Relaxed surfaces of S5LiCd2InMg (Pm)

Miller indices refer to the conventional cell with roughly a = 7.1 Å, b = 4.1 Å, c = 16.3 Å, beta = 89.7°. A slab's termination, or an adsorbate's site, needn't be the most stable one. Unless it was free, the lattice is the bulk crystal's, which may come from another functional.

A (001) slab (4 Cd, 2 In, 2 Li, 2 Mg and 10 S atoms), relaxed in r2SCAN+rVV10 with the first 4 atoms held:
20
Lattice="4.0695 0 0 0 7.0732 0 0 0 27.7013" pbc="T T F"
Li 2.035 1.099 13.796
S 2.035 3.454 13.836
Li 0 4.636 13.89
S 0 6.991 13.856
S 2.035 3.444 7.193
S 0 7.021 7.18
Mg 2.035 1.055 7.947
In 0 4.7 7.907
S 2.035 1.088 10.428
S 0 4.64 10.448
Cd 2.035 3.421 11.328
Cd 0 7.013 11.34
Cd 2.035 3.481 16.355
Cd 0 6.96 16.361
S 2.035 1.107 17.246
S 0 4.628 17.271
In 2.035 1.034 19.787
Mg 0 4.672 19.75
S 0 2.285 20.507
S 2.035 5.784 20.508

A (001) slab (8 Cd, 4 In, 4 Li, 4 Mg and 20 S atoms), relaxed in r2SCAN+rVV10 with the first 24 atoms held:
40
Lattice="4.0695 0 0 0 7.0732 0 0 0 44.0988" pbc="T T F"
Li 2.035 1.099 13.796
S 2.035 3.454 13.836
Li 0 4.636 13.89
S 0 6.991 13.856
Cd 2.035 3.478 16.351
Cd 0 6.969 16.362
S 2.035 1.109 17.259
S 0 4.629 17.255
Mg 0 4.677 19.726
In 2.035 1.039 19.804
S 0 2.301 20.511
S 2.035 5.779 20.493
S 0 0.011 23.596
S 2.035 3.486 23.587
In 0 4.752 24.287
Mg 2.035 1.108 24.369
S 2.035 1.143 26.842
S 0 4.692 26.835
Cd 2.035 3.483 27.725
Cd 0 7.06 27.737
Li 2.035 1.15 30.194
S 2.035 3.505 30.233
Li 0 4.687 30.288
S 0 7.041 30.254
S 2.035 3.444 7.193
S 0 7.021 7.18
Mg 2.035 1.055 7.947
In 0 4.7 7.907
S 2.035 1.088 10.428
S 0 4.64 10.448
Cd 2.035 3.421 11.328
Cd 0 7.013 11.34
Cd 2.035 3.531 32.752
Cd 0 7.011 32.759
S 2.035 1.158 33.644
S 0 4.678 33.668
Mg 0 4.723 36.148
In 2.035 1.084 36.185
S 0 2.336 36.905
S 2.035 5.835 36.906
